Relaxed crystal structures

Lu2O3 (Ia-3), relaxed in HSE06:
{"group": "Ia-3", "cell": {"a": 10.392}, "sites": [["Lu", "8b", 0.25, 0.25, 0.25], ["Lu", "24d", 0.9666, 0, 0.25], ["O", "48e", 0.3914, 0.1524, 0.3801]]}
